Relaxed point defects in Ag2HgGeTe3S (Cm)

Each is one defect in a periodic cell, named by the atoms that it adds and removes. Nearby atoms may have rearranged, and its site needn't be the most stable one. Unless it was free, the lattice is the bulk crystal's, which may come from another functional.

One S vacancy (Ag12Ge6Hg6S5Te18, charge -2), relaxed in r2SCAN+rVV10:
47
Lattice="-4.2709 -8.7653 6.0591 4.2709 -8.7653 -6.0591 8.8581 -4.3827 6.0009" pbc="T T T"
Hg 6.712 -8.748 -2.015
S 4.226 -13.174 -1.516
Te 3.679 -8.703 -1.265
Te 8.195 -12.969 -1.216
Ag 8.622 -10.186 -0.547
Ag 4.343 -11.137 -0.071
Ag 4.366 -6.279 -0.034
Ag 0.013 -1.836 0.042
Ag 4.21 -15.076 0.129
Te 10.639 -11.113 1.426
Te 10.809 -15.157 1.542
Te 6.538 -10.787 1.565
Te 6.557 -6.755 1.572
Te 2.112 -6.369 1.646
Te 6.427 -15.66 1.685
Te 2.121 -11.146 1.659
Te 2.01 -15.38 1.839
Te 2.045 -2.176 1.835
Hg 5.958 -13.191 2.878
Hg 6.01 -4.354 2.89
Hg 10.479 -8.778 2.973
Hg 10.625 -17.512 3.066
Hg 1.653 -8.756 3.054
Ge 1.765 -13.221 3.239
Ge 10.472 -13.127 3.173
Ge 6.184 -8.772 3.233
Ge 1.801 -4.317 3.258
Ge 6.091 -17.571 3.638
S 8.596 -13.168 4.381
S -0.113 -13.099 4.47
S 4.307 -8.769 4.467
Te 8.51 -17.57 4.84
Te 3.876 -13.34 4.848
Te -0.523 -8.807 4.825
Te 8.33 -8.719 4.832
Ag 4.369 -16.13 5.552
Ag 4.408 -10.786 5.938
Ag 8.815 -15.044 6.021
Ag 8.836 -11.258 5.955
Ag 4.34 -6.773 5.97
Ag 8.788 -20.054 6.092
Ag -0.005 -11.284 6.214
Te 6.431 -15.201 7.474
Te 6.582 -11.13 7.612
Te 2.219 -10.68 7.735
Ge 6.255 -13.182 9.205
S 4.413 -13.138 10.449

One Ag vacancy (Ag11Ge6Hg6S6Te18, charge -1), loosely relaxed in r2SCAN+rVV10:
47
Lattice="-4.2709 -8.7653 6.0591 4.2709 -8.7653 -6.0591 8.8581 -4.3827 6.0009" pbc="T T T"
Hg 5.917 -8.643 -3.099
S 4.221 -13.188 -1.582
Te 8.223 -13.105 -1.199
Te 3.805 -8.782 -1.21
Ag 4.365 -6.28 -0.082
Ag 4.379 -11.267 -0.026
Ag 8.833 -10.602 0.027
Ag 4.16 -15.027 0.123
Te 1.755 -15.057 1.456
Te 11.046 -11.219 1.504
Te 6.425 -15.515 1.608
Te 2.113 -11.092 1.627
Te 6.517 -10.782 1.61
Te 6.462 -6.704 1.643
Te 2.126 -6.394 1.629
Te 10.822 -15.258 1.653
Te 2.065 -2.339 1.65
Hg 10.371 -8.9 2.882
Hg 6.053 -13.142 3.048
Hg 1.587 -8.747 3.048
Hg 10.298 -17.578 3.141
Ge 1.821 -13.153 3.221
Ge 10.549 -13.15 3.197
Ge 6.185 -8.755 3.236
Hg 6.282 -4.346 3.216
Ge 6.174 -17.52 3.272
Ge 1.827 -4.378 3.28
S 4.255 -17.532 4.414
S 8.683 -13.17 4.43
S -0.054 -13.119 4.431
S 4.306 -8.772 4.429
Te 3.908 -13.159 4.85
Te 8.312 -8.765 4.801
Te -0.521 -8.746 4.873
Te 8.175 -17.75 4.963
Ag 8.851 -15.217 5.85
Ag 4.446 -15.665 6.044
Ag 8.814 -11.258 6.013
Ag 0.043 -11.235 6.032
Ag 4.451 -10.657 6.037
Ag 4.426 -6.842 5.998
Ag 8.773 -6.251 5.972
Te 6.611 -15.203 7.659
Te 6.569 -11.144 7.702
Te 2.175 -10.777 7.68
Ge 6.196 -13.189 9.307
S 4.438 -12.982 10.635

One Hg vacancy (Ag12Ge6Hg5S6Te18, charge -2), loosely relaxed in r2SCAN+rVV10:
47
Lattice="-4.2709 -8.7653 6.0591 4.2709 -8.7653 -6.0591 8.8581 -4.3827 6.0009" pbc="T T T"
S 4.229 -13.186 -1.556
Te 3.904 -8.765 -1.459
Te 8.157 -13.165 -1.246
Ag 4.311 -6.396 -0.162
Ag 4.3 -11.122 -0.138
Ag 8.727 -10.637 -0.123
Ag 0.076 -1.848 0.124
Ag 0.081 -15.696 0.153
Ag 4.065 -14.991 0.16
Te 6.438 -15.531 1.572
Te 10.805 -15.162 1.573
Te 2.117 -11.125 1.609
Te 10.797 -11.132 1.591
Te 6.467 -10.793 1.561
Te 6.457 -6.733 1.561
Te 2.116 -6.398 1.578
Te 2.058 -15.415 1.97
Te 2.054 -2.118 1.953
Hg 6.057 -13.157 3.031
Hg 1.548 -8.754 2.958
Hg 6.045 -4.37 3.025
Hg 10.608 -17.485 3.118
Hg 10.531 -8.798 3.107
Ge 1.769 -13.196 3.188
Ge 6.22 -8.765 3.198
Ge 1.785 -4.339 3.178
Ge 6.277 -17.537 3.254
Ge 10.547 -13.151 3.26
S 4.365 -17.514 4.362
S 8.613 -13.149 4.404
S 4.325 -8.777 4.365
S -0.065 -13.086 4.496
Te 3.894 -13.124 4.809
Te 8.3 -8.7 4.841
Te 8.382 -17.598 4.856
Te -0.482 -8.748 4.88
Ag 4.463 -15.632 5.958
Ag 8.808 -15.06 5.985
Ag 8.8 -11.228 5.969
Ag 4.457 -10.649 5.989
Ag 4.416 -6.897 5.974
Ag -0.192 -11.265 6.205
Te 2.181 -10.777 7.624
Te 6.563 -15.18 7.671
Te 6.572 -11.114 7.677
Ge 6.275 -13.148 9.301
S 4.407 -13.144 10.514

One Ge vacancy (Ag12Ge5Hg6S6Te18, charge -4), loosely relaxed in r2SCAN+rVV10:
47
Lattice="-4.2709 -8.7653 6.0591 4.2709 -8.7653 -6.0591 8.8581 -4.3827 6.0009" pbc="T T T"
Hg 6.441 -8.734 -2.509
S 4.209 -13.12 -1.582
Te 8.188 -13.185 -1.308
Te 3.859 -8.78 -1.274
Ag 8.707 -10.717 -0.136
Ag 4.277 -6.299 0
Ag -0.003 -1.787 0.016
Ag 4.448 -14.92 0.122
Ag 4.286 -11.214 0.067
Te 10.81 -15.176 1.51
Te 10.895 -11.137 1.505
Te 6.469 -6.817 1.613
Te 2.036 -15.243 1.667
Te 2.002 -11.097 1.68
Te 6.499 -10.794 1.65
Te 2.041 -6.45 1.682
Te 2.109 -2.295 1.655
Te 6.321 -15.807 1.872
Hg 5.83 -13.304 2.675
Hg 5.956 -4.296 2.66
Hg 10.371 -8.759 2.891
Hg 10.573 -17.518 3.19
Ge 1.76 -13.203 3.232
Ge 10.608 -13.163 3.154
Ge 1.805 -4.332 3.227
Hg 1.822 -8.789 3.292
Ge 6.098 -8.795 3.306
S 8.74 -13.158 4.345
S -0.136 -13.167 4.426
S 4.436 -17.525 4.505
Te 8.261 -17.547 4.546
S 4.299 -8.768 4.634
Te 3.868 -13.085 4.778
Te 8.289 -8.72 4.813
Te -0.458 -8.744 4.96
Ag 8.875 -19.873 5.816
Ag 8.854 -15.203 5.783
Ag 4.425 -15.561 5.922
Ag 8.802 -11.266 5.933
Ag 0.236 -11.362 6.09
Ag 4.126 -6.778 6.22
Ag 4.156 -10.72 6.259
Te 6.616 -15.148 7.561
Te 6.557 -11.123 7.604
Te 2.037 -10.533 7.937
Ge 6.392 -13.142 9.251
S 4.49 -13.131 10.398

One Ge vacancy (Ag12Ge5Hg6S6Te18, charge -2, atomic moments summing to 1.4 μB), loosely relaxed in r2SCAN+rVV10:
47
Lattice="-4.2709 -8.7653 6.0591 4.2709 -8.7653 -6.0591 8.8581 -4.3827 6.0009" pbc="T T T"
Hg 6.342 -8.753 -2.524
S 4.206 -13.184 -1.522
Te 8.133 -13.143 -1.236
Te 3.823 -8.756 -1.229
Ag 8.678 -10.593 -0.127
Ag 4.314 -11.212 0.014
Ag 4.329 -6.271 -0.019
Ag 4.436 -15.036 0.16
Te 10.863 -11.138 1.5
Te 10.859 -15.216 1.552
Te 2.02 -11.106 1.63
Te 2.06 -6.427 1.646
Te 2.034 -15.207 1.678
Te 6.475 -10.819 1.651
Te 6.468 -6.719 1.655
Te 2.082 -2.307 1.684
Te 6.459 -15.766 1.819
Hg 5.827 -13.313 2.799
Hg 5.871 -4.219 2.804
Hg 10.392 -8.761 2.922
Hg 10.585 -17.534 3.224
Ge 1.722 -13.153 3.242
Ge 10.603 -13.166 3.153
Hg 1.73 -8.771 3.158
Ge 1.769 -4.365 3.24
Ge 6.136 -8.771 3.265
S 8.727 -13.168 4.335
S 4.352 -17.521 4.364
S -0.132 -13.09 4.489
S 4.301 -8.764 4.528
Te 8.209 -17.571 4.591
Te 3.822 -13.15 4.823
Te 8.296 -8.744 4.803
Te -0.443 -8.766 4.932
Ag 8.891 -19.909 5.847
Ag 8.837 -15.189 5.789
Ag 4.39 -15.698 5.943
Ag 8.8 -11.284 5.937
Ag 8.864 -6.209 5.979
Ag 4.271 -10.728 6.105
Ag 4.275 -6.808 6.125
Ag 0.224 -11.279 6.199
Te 6.592 -15.163 7.544
Te 6.571 -11.109 7.621
Te 2.217 -10.53 7.899
Ge 6.375 -13.151 9.242
S 4.485 -13.129 10.407

One Ge vacancy (Ag12Ge5Hg6S6Te18, charge -3, atomic moments summing to 0.7 μB), loosely relaxed in r2SCAN+rVV10:
47
Lattice="-4.2709 -8.7653 6.0591 4.2709 -8.7653 -6.0591 8.8581 -4.3827 6.0009" pbc="T T T"
Hg 6.398 -8.742 -2.487
S 4.199 -13.157 -1.546
Te 8.148 -13.142 -1.249
Te 3.847 -8.785 -1.246
Ag 8.682 -10.62 -0.1
Ag 4.306 -6.311 -0.005
Ag 4.296 -11.221 0.055
Ag 4.445 -14.964 0.162
Te 10.893 -11.142 1.494
Te 10.845 -15.203 1.55
Te 6.478 -6.74 1.644
Te 2.04 -15.231 1.691
Te 2.023 -11.104 1.686
Te 6.486 -10.846 1.669
Te 2.048 -6.439 1.67
Te 2.081 -2.3 1.671
Te 6.443 -15.803 1.788
Hg 5.783 -13.368 2.784
Hg 5.884 -4.215 2.777
Hg 10.402 -8.752 2.875
Hg 10.535 -17.526 3.244
Ge 10.603 -13.16 3.16
Hg 1.731 -8.776 3.228
Ge 1.775 -4.346 3.235
Ge 1.741 -13.188 3.252
Ge 6.161 -8.785 3.263
S 4.445 -17.541 4.394
S 8.737 -13.17 4.354
S -0.148 -13.153 4.455
S 4.329 -8.755 4.527
Te 8.21 -17.546 4.574
Te 3.844 -13.139 4.844
Te 8.321 -8.729 4.795
Te -0.497 -8.742 4.949
Ag 8.888 -19.863 5.836
Ag 8.873 -15.211 5.795
Ag 4.416 -15.684 5.947
Ag 8.795 -11.272 5.937
Ag 8.844 -6.184 5.982
Ag 0.192 -11.322 6.106
Ag 4.257 -10.697 6.126
Ag 4.266 -6.799 6.123
Te 6.615 -15.133 7.545
Te 6.56 -11.096 7.621
Te 2.119 -10.521 7.814
Ge 6.347 -13.134 9.243
S 4.455 -13.108 10.406

One Ge vacancy (Ag12Ge5Hg6S6Te18, charge -1, atomic moments summing to 0.7 μB), loosely relaxed in r2SCAN+rVV10:
47
Lattice="-4.2709 -8.7653 6.0591 4.2709 -8.7653 -6.0591 8.8581 -4.3827 6.0009" pbc="T T T"
Hg 6.328 -8.761 -2.558
S 4.195 -13.204 -1.495
Te 8.139 -13.121 -1.227
Te 3.83 -8.76 -1.222
Ag 8.671 -10.556 -0.123
Ag 4.313 -11.213 0.01
Ag 4.328 -6.283 -0.025
Ag 4.464 -15.06 0.173
Te 10.857 -11.139 1.493
Te 10.855 -15.226 1.556
Te 2.025 -11.114 1.638
Te 6.47 -10.839 1.649
Te 2.057 -6.424 1.649
Te 2.04 -15.202 1.681
Te 6.465 -6.698 1.655
Te 2.075 -2.32 1.682
Te 6.504 -15.793 1.804
Hg 5.832 -13.341 2.819
Hg 5.874 -4.19 2.819
Hg 10.402 -8.76 2.921
Hg 1.686 -8.768 3.132
Hg 10.574 -17.536 3.229
Ge 10.609 -13.169 3.159
Ge 1.714 -13.154 3.261
Ge 6.169 -8.77 3.263
Ge 1.752 -4.373 3.255
S 4.343 -17.523 4.332
S 8.723 -13.179 4.332
S -0.131 -13.074 4.523
S 4.314 -8.759 4.489
Te 8.197 -17.56 4.603
Te 3.832 -13.165 4.837
Te 8.314 -8.755 4.809
Te -0.461 -8.766 4.934
Ag 8.841 -15.181 5.808
Ag 8.892 -19.893 5.858
Ag 4.375 -15.732 5.939
Ag 8.79 -11.303 5.944
Ag 8.85 -6.216 5.974
Ag 4.281 -10.715 6.06
Ag 4.302 -6.807 6.079
Ag 0.243 -11.246 6.212
Te 6.576 -15.16 7.54
Te 6.554 -11.1 7.621
Te 2.25 -10.494 7.886
Ge 6.354 -13.147 9.244
S 4.47 -13.116 10.421

One interstitial S atom (Ag12Ge6Hg6S7Te18, charge -2), loosely relaxed in r2SCAN+rVV10:
49
Lattice="-4.2709 -8.7653 6.0591 4.2709 -8.7653 -6.0591 8.8581 -4.3827 6.0009" pbc="T T T"
Hg 1.837 -12.585 -2.496
Hg 5.671 -9.043 -2.541
S 4.682 -12.918 -1.779
Te 8.496 -13.135 -1.283
Te 3.459 -8.894 -0.949
Ag 4.259 -14.982 -0.422
S 1.943 -13.88 -0.439
Ag 4.317 -6.345 -0.058
Ag 8.859 -10.693 0.038
Ag 0.334 -15.774 0.09
Ag 4.588 -11.332 0.093
Te 6.141 -15.432 1.521
Te 2.06 -11.347 1.455
Te 10.658 -15.101 1.574
Te 11.059 -11.065 1.6
Te 6.48 -6.67 1.601
Te 2.099 -6.412 1.617
Te 2.186 -2.191 1.562
Te 6.624 -10.746 1.738
Te 2.264 -15.543 2.151
Hg 1.698 -8.982 2.862
Hg 10.425 -8.663 2.955
Hg 6.411 -4.222 3.027
Hg 5.927 -13.141 3.077
Ge 2.223 -4.28 3.097
Ge 10.447 -13.055 3.215
Ge 5.811 -17.452 3.253
Ge 1.764 -13.275 3.266
Ge 6.238 -8.658 3.274
S -0.132 -13.204 4.439
S 8.551 -13.123 4.396
S 4.31 -8.729 4.383
S 3.98 -17.606 4.572
Te -0.456 -8.76 4.725
Te 7.789 -17.657 4.834
Te 8.348 -8.768 4.846
Te 3.816 -12.972 4.928
Ag 8.758 -15.205 5.744
Ag 4.38 -15.543 5.904
Ag 0.107 -11.245 5.887
Ag 4.157 -6.881 6.039
Ag 8.65 -11.309 6.113
Ag 4.522 -10.478 6.106
Ag 8.731 -6.308 6.108
Te 6.565 -15.11 7.531
Te 2.125 -10.644 7.595
Te 6.534 -10.904 7.839
Ge 6.287 -13.089 9.18
S 4.462 -13.175 10.501

One interstitial S atom (Ag12Ge6Hg6S7Te18, charge -1, atomic moments summing to 0.7 μB), loosely relaxed in r2SCAN+rVV10:
49
Lattice="-4.2709 -8.7653 6.0591 4.2709 -8.7653 -6.0591 8.8581 -4.3827 6.0009" pbc="T T T"
Hg 5.856 -9.084 -2.557
S 4.442 -12.965 -1.696
Te 8.365 -13.109 -1.276
Te 3.59 -8.819 -0.999
S 1.412 -14.006 -0.837
Ag 4.002 -14.826 -0.117
Ag 4.38 -6.258 -0.068
Ag 8.871 -10.691 0.031
Ag 4.521 -11.281 0.095
Ag 0.339 -16.22 0.486
Te 6.228 -15.496 1.487
Te 10.721 -15.095 1.506
Te 2.093 -11.232 1.558
Te 6.528 -6.721 1.562
Te 2.154 -6.431 1.625
Te 2.11 -2.312 1.592
Te 11.024 -11.078 1.654
Te 6.621 -10.79 1.701
Te 2.323 -15.418 2.145
Hg 1.584 -8.874 2.941
Hg 10.744 -17.347 3.001
Hg 5.933 -13.19 3
Hg 10.452 -8.673 3.026
Hg 6.199 -4.306 2.95
Ge 10.518 -13.112 3.222
Ge 6.23 -8.709 3.235
Ge 2.023 -4.357 3.191
Ge 6.03 -17.471 3.287
Ge 1.768 -13.173 3.3
S 4.302 -8.717 4.335
S 8.604 -13.118 4.351
S 4.122 -17.609 4.514
S -0.111 -13.078 4.496
Te -0.506 -8.625 4.796
Te 3.872 -13.051 4.902
Te 8.319 -8.708 4.853
Te 7.885 -17.528 5.204
Ag 4.49 -15.611 5.931
Ag 8.823 -14.981 5.929
Ag 8.866 -11.249 5.968
Ag 0.083 -11.084 5.982
Ag 4.47 -10.543 5.964
Ag 4.232 -6.863 5.976
Ag 8.776 -6.181 6.01
Te 6.58 -15.092 7.635
Te 6.598 -11.066 7.559
Te 2.224 -10.673 7.639
Ge 6.24 -13.04 9.22
S 4.373 -13.051 10.464

One interstitial Te atom (Ag12Ge6Hg6S6Te19, charge -2), loosely relaxed in r2SCAN+rVV10:
49
Lattice="-4.2709 -8.7653 6.0591 4.2709 -8.7653 -6.0591 8.8581 -4.3827 6.0009" pbc="T T T"
Hg 5.938 -8.774 -3.17
S 4.586 -13.06 -1.454
Te 3.859 -8.586 -1.346
Te 8.434 -13.258 -1.103
Ag 4.522 -10.952 -0.162
Ag 8.628 -10.634 -0.155
Ag 4.565 -15.169 -0.134
Ag 4.374 -6.074 -0.131
Ag -0.064 -1.972 0.651
Te 2.163 -15.146 1.422
Te 2.201 -11.118 1.495
Te 6.468 -6.651 1.519
Te 2.156 -6.413 1.54
Te 10.718 -11.115 1.626
Te 2.422 -2.424 1.632
Te 6.557 -15.462 1.701
Te 6.51 -10.77 1.706
Te 10.901 -15.671 2.142
Te -1.187 -5.571 2.335
Hg 10.283 -8.615 2.805
Hg 1.454 -8.794 2.89
Ge 10.596 -13.285 3.048
Ge 1.788 -13.162 3.088
Hg 6.088 -13.122 3.208
Ge 6.17 -8.644 3.186
Ge 6.059 -17.499 3.254
Hg 6.435 -4.477 3.325
Ge 2.132 -4.417 3.318
Hg 9.743 -18.677 3.833
S -0.08 -13.03 4.277
S 4.221 -8.466 4.257
S 4.123 -17.45 4.374
S 8.811 -13.113 4.367
Te 8.251 -8.444 4.744
Te 3.75 -13.099 4.798
Te -0.487 -8.808 4.833
Te 7.762 -17.426 5.218
Ag 9.118 -10.917 5.48
Ag 4.295 -10.342 5.798
Ag 0.447 -11.234 5.936
Ag 4.523 -15.613 6.016
Ag 8.858 -14.952 5.998
Ag 8.682 -20.103 6.149
Ag 4.74 -7.063 6.273
Te 6.516 -11.709 6.599
Te 6.57 -14.973 7.693
Te 2.416 -10.817 7.825
Ge 5.947 -12.849 9.378
S 4.242 -13.432 10.915

One interstitial Te atom (Ag12Ge6Hg6S6Te19, charge -1, atomic moments summing to 0.7 μB), loosely relaxed in r2SCAN+rVV10:
49
Lattice="-4.2709 -8.7653 6.0591 4.2709 -8.7653 -6.0591 8.8581 -4.3827 6.0009" pbc="T T T"
Hg 5.879 -8.741 -3.166
S 4.614 -12.997 -1.413
Te 3.826 -8.56 -1.315
Te 8.446 -13.238 -1.13
Ag 8.644 -10.607 -0.215
Ag 4.613 -15.095 -0.081
Ag 4.498 -10.897 -0.08
Ag 4.306 -6.058 -0.101
Ag -0.07 -15.759 0.103
Ag -0.086 -1.792 0.47
Te 2.196 -15.126 1.429
Te 2.151 -11.107 1.474
Te 6.432 -6.676 1.509
Te 10.75 -11.192 1.551
Te 2.1 -6.381 1.565
Te 2.343 -2.38 1.606
Te 6.63 -15.479 1.681
Te 6.561 -10.762 1.688
Te 10.955 -15.551 2.09
Te -1.116 -5.593 2.545
Hg 1.616 -8.792 2.949
Hg 10.252 -8.854 2.959
Ge 10.559 -13.248 3.106
Ge 1.79 -13.143 3.087
Hg 6.048 -13.14 3.108
Ge 5.999 -17.497 3.21
Ge 6.185 -8.662 3.185
Hg 6.334 -4.42 3.173
Ge 2.132 -4.36 3.312
Hg 9.786 -18.356 3.897
S 4.075 -17.416 4.343
S -0.091 -13.055 4.262
S 4.259 -8.526 4.304
S 8.735 -13.132 4.378
Te 3.793 -13.068 4.772
Te 8.21 -8.497 4.834
Te -0.362 -8.782 4.868
Te 7.643 -17.483 5.225
Ag 9.032 -10.984 5.539
Ag 8.809 -15.027 5.946
Ag 0.341 -11.279 5.939
Ag 4.367 -10.398 5.85
Ag 4.46 -15.564 5.99
Ag 4.811 -7.03 6.226
Te 6.493 -11.779 6.889
Te 6.555 -15.249 7.72
Te 2.346 -10.787 7.751
Ge 6.19 -13.149 9.302
S 4.302 -13.302 10.659

One interstitial Ag atom (Ag13Ge6Hg6S6Te18, charge +1), loosely relaxed in r2SCAN+rVV10:
49
Lattice="-4.2709 -8.7653 6.0591 4.2709 -8.7653 -6.0591 8.8581 -4.3827 6.0009" pbc="T T T"
Hg 5.923 -8.693 -2.996
S 4.477 -13.126 -1.603
Te 3.805 -8.716 -1.178
Te 8.438 -13.149 -1.071
Ag 4.398 -11.178 -0.082
Ag 4.388 -6.216 -0.108
Ag 4.452 -14.999 0.007
Ag 8.75 -10.56 -0.02
Ag 0.091 -2.109 0.003
Te 2.122 -15.138 1.557
Te 10.865 -11.169 1.622
Te 2.154 -11.12 1.589
Te 6.496 -10.791 1.616
Te 6.478 -6.705 1.585
Te 2.144 -6.342 1.591
Te 6.53 -15.501 1.67
Te 11.009 -15.262 1.729
Te 2.229 -2.313 1.684
Ag -0.581 -5.248 2.231
Hg 9.89 -17.569 2.878
Hg 5.984 -13.127 3.035
Hg 1.638 -8.756 2.972
Hg 10.426 -8.805 3.067
Hg 6.248 -4.388 3.129
Ge 1.79 -13.138 3.199
Ge 6.161 -8.733 3.187
Ge 6.034 -17.519 3.254
Ge 10.547 -13.17 3.264
Ge 2.153 -4.34 3.335
S 4.259 -8.577 4.34
S 8.656 -13.204 4.434
S -0.084 -13.091 4.398
S 4.17 -17.454 4.462
Te 3.854 -13.174 4.844
Te 8.239 -8.87 4.817
Te -0.448 -8.682 4.84
Te 8.055 -17.62 4.93
Ag 4.097 -10.578 5.695
Ag 8.877 -15.137 5.947
Ag 8.827 -20.111 6.017
Ag 0.121 -11.196 5.959
Ag 4.513 -15.632 6.103
Ag 8.691 -11.379 6.092
Ag 4.603 -6.931 6.162
Te 6.188 -11.297 7.518
Te 6.666 -15.237 7.694
Te 2.163 -10.783 7.71
Ge 6.283 -13.236 9.316
S 4.438 -13.279 10.567

One interstitial Hg atom (Ag12Ge6Hg7S6Te18, charge +2), loosely relaxed in r2SCAN+rVV10:
49
Lattice="-4.2709 -8.7653 6.0591 4.2709 -8.7653 -6.0591 8.8581 -4.3827 6.0009" pbc="T T T"
Hg 5.912 -8.82 -2.995
Hg 3.074 -12.241 -2.925
S 4.568 -13.311 -1.377
Te 8.383 -13.184 -1.158
Te 3.753 -8.894 -1.217
Ag 0.219 -6.654 -0.236
Ag 4.288 -6.378 -0.094
Ag 4.224 -15.394 -0.011
Ag 8.743 -10.638 0.006
Ag 4.395 -11.254 0.11
Te 10.522 -15.066 1.469
Te 2.03 -11.283 1.543
Te 1.985 -15.266 1.574
Te 10.894 -11.08 1.608
Te 6.361 -6.823 1.623
Te 2.069 -2.475 1.649
Te 6.339 -15.468 1.686
Te 6.545 -10.87 1.703
Te 2.149 -6.587 1.68
Hg 5.838 -13.119 3.142
Hg 1.76 -8.976 3.102
Hg 10.309 -8.816 3.092
Hg 6.307 -4.473 3.112
Ge 5.89 -17.53 3.219
Ge 1.721 -13.259 3.224
Ge 10.503 -13.073 3.217
Ge 6.127 -8.835 3.261
Ge 2.099 -4.526 3.258
S -0.183 -13.29 4.372
S 8.62 -13.042 4.397
S 4.044 -17.592 4.456
S 4.241 -9.009 4.46
Te 7.948 -17.296 4.865
Te 3.742 -13.199 4.928
Te -0.437 -9.034 4.853
Te 8.195 -8.606 4.886
Ag 8.75 -19.795 5.807
Ag 4.051 -7.022 5.852
Ag 4.297 -15.701 6.023
Ag 8.763 -14.756 6.125
Ag 0.02 -11.55 6.078
Ag 4.476 -10.757 6.226
Ag 8.699 -6.116 6.176
Te 6.477 -15.277 7.618
Te 6.816 -11.259 7.621
Te 2.098 -10.817 7.697
Hg 5.149 -9.756 9.059
Ge 6.358 -13.274 9.255
S 4.488 -13.104 10.489

One interstitial Ge atom (Ag12Ge7Hg6S6Te18, charge +2), loosely relaxed in r2SCAN+rVV10:
49
Lattice="-4.2709 -8.7653 6.0591 4.2709 -8.7653 -6.0591 8.8581 -4.3827 6.0009" pbc="T T T"
Hg 5.95 -8.709 -2.954
S 4.482 -13.077 -1.645
Te 3.852 -8.787 -1.123
Te 8.496 -13.284 -0.982
Ag 0.181 -6.898 -0.188
Ag 4.356 -15.042 -0.145
Ag 0.065 -15.474 -0.009
Ag 4.445 -11.256 0.046
Ag 8.8 -10.668 -0.011
Ag 4.363 -6.264 -0.025
Te 2.189 -15.158 1.641
Te 10.939 -15.226 1.603
Te 2.117 -11.159 1.579
Te 10.958 -11.176 1.587
Te 6.48 -6.728 1.631
Te 6.384 -15.479 1.66
Te 6.575 -10.819 1.664
Te 2.173 -6.4 1.698
Te 1.971 -2.421 1.7
Ge -0.345 -4.223 1.92
Hg 10.642 -8.767 2.946
Hg 1.679 -8.833 3.032
Hg 5.965 -13.116 3.12
Hg 6.249 -4.379 3.116
Ge 5.969 -17.534 3.234
Ge 6.159 -8.769 3.215
Ge 10.66 -13.152 3.267
Ge 1.82 -13.136 3.258
Ge 2.257 -4.416 3.429
S 8.722 -13.202 4.341
S -0.08 -13.173 4.429
S 4.28 -8.808 4.404
S 4.137 -17.576 4.487
Te 8.377 -8.794 4.699
Te 8.072 -17.473 4.8
Te -0.449 -8.769 4.849
Te 3.853 -13.068 4.938
Ag 8.701 -6.243 5.659
Ag 4.369 -15.606 5.955
Ag 8.814 -15.032 5.995
Ag -0.131 -11.28 6.003
Ag 4.36 -10.567 6.179
Ag 4.409 -7.176 6.254
Te 6.732 -11.191 7.514
Te 6.533 -15.155 7.577
Te 2.017 -10.793 7.663
Hg 5.259 -9.009 8.569
Ge 6.359 -13.16 9.23
S 4.488 -12.954 10.423

One interstitial Ge atom (Ag12Ge7Hg6S6Te18, charge +1, atomic moments summing to 0.6 μB), loosely relaxed in r2SCAN+rVV10:
49
Lattice="-4.2709 -8.7653 6.0591 4.2709 -8.7653 -6.0591 8.8581 -4.3827 6.0009" pbc="T T T"
Hg 5.885 -8.718 -3.033
S 4.551 -13.089 -1.627
Te 3.818 -8.731 -1.156
Te 8.583 -13.265 -0.846
Ag 4.394 -15.069 -0.168
Ag 0.102 -15.536 0.018
Ag 4.422 -11.187 -0.039
Ag 8.788 -10.583 0.038
Ag 4.256 -6.236 0.012
Te 2.147 -11.13 1.592
Te 10.964 -11.124 1.595
Te 6.532 -10.815 1.64
Te 6.404 -6.71 1.64
Te 1.979 -6.358 1.61
Te 1.927 -2.397 1.642
Te 6.399 -15.517 1.653
Te 11.023 -15.253 1.659
Te 2.224 -15.129 1.651
Ge -0.321 -4.354 2.003
Hg 1.709 -8.774 3.007
Hg 10.618 -8.746 2.98
Hg 5.984 -13.139 3.07
Ge 10.644 -13.151 3.191
Ge 6.157 -8.772 3.21
Hg 6.243 -4.391 3.196
Ge 5.967 -17.542 3.277
Ge 1.843 -13.11 3.276
Ge 2.372 -4.397 3.438
S 8.699 -13.331 4.244
S -0.056 -13.148 4.441
S 4.279 -8.8 4.41
S 4.095 -17.557 4.465
Te 8.354 -8.782 4.716
Te 8.064 -17.527 4.844
Te -0.407 -8.79 4.844
Te 3.903 -13.078 4.938
Ag 8.845 -11.365 5.652
Ag 8.701 -6.197 5.694
Ag 4.329 -15.636 6.014
Ag 8.854 -15.079 5.99
Ag -0.108 -11.278 6.051
Ag 4.41 -10.586 6.192
Ag 4.509 -7.149 6.262
Te 6.549 -15.167 7.562
Te 6.765 -11.175 7.584
Te 2.033 -10.814 7.702
Hg 5.162 -8.949 8.493
Ge 6.402 -13.175 9.215
S 4.518 -12.955 10.39

S in place of one Ag atom (Ag11Ge6Hg6S7Te18, charge +1), loosely relaxed in r2SCAN+rVV10:
48
Lattice="-4.2709 -8.7653 6.0591 4.2709 -8.7653 -6.0591 8.8581 -4.3827 6.0009" pbc="T T T"
Hg 6.148 -9.227 -2.494
S 4.152 -13.092 -1.627
Te 8.219 -13.223 -1.279
Te 3.807 -8.794 -1.06
Ag 9.064 -10.847 -0.099
Ag 4.351 -6.216 -0.088
Ag 3.947 -14.992 -0.015
Ag 0.035 -7.061 0.012
Ag 4.546 -11.34 0.064
S 0.037 -15.995 0.939
Te 6.219 -15.468 1.514
Te 10.814 -15.198 1.468
Te 6.5 -6.735 1.528
Te 2.152 -11.063 1.565
Te 6.733 -10.778 1.578
Te 2.136 -6.401 1.63
Te 1.959 -2.367 1.598
Te 11.031 -11.002 1.871
Te 2.085 -15.292 2.135
Hg 10.258 -17.478 2.982
Hg 5.975 -13.08 2.956
Hg 1.451 -8.735 3.002
Hg 6.096 -4.33 2.966
Ge 6.161 -17.5 3.145
Ge 10.658 -13.281 3.217
Ge 6.229 -8.731 3.175
Ge 1.752 -12.945 3.311
Hg 10.359 -8.114 3.267
Ge 1.772 -4.382 3.255
S 8.728 -13.21 4.3
S 4.31 -8.759 4.283
S 4.368 -17.605 4.516
S -0.139 -13.03 4.479
Te 8.161 -17.72 4.794
Te 3.881 -13.106 4.845
Te -0.654 -8.71 4.816
Te 8.295 -8.883 4.852
Ag 8.985 -15.265 5.687
Ag 8.765 -6.253 5.782
Ag 4.492 -15.61 5.986
Ag 4.49 -10.556 5.95
Ag 4.272 -6.981 6.039
Ag -0.034 -11.127 6.093
Te 6.723 -15.041 7.441
Te 6.607 -11.039 7.587
Te 2.198 -10.732 7.557
Ge 6.171 -13.094 9.125
S 4.304 -13.154 10.26
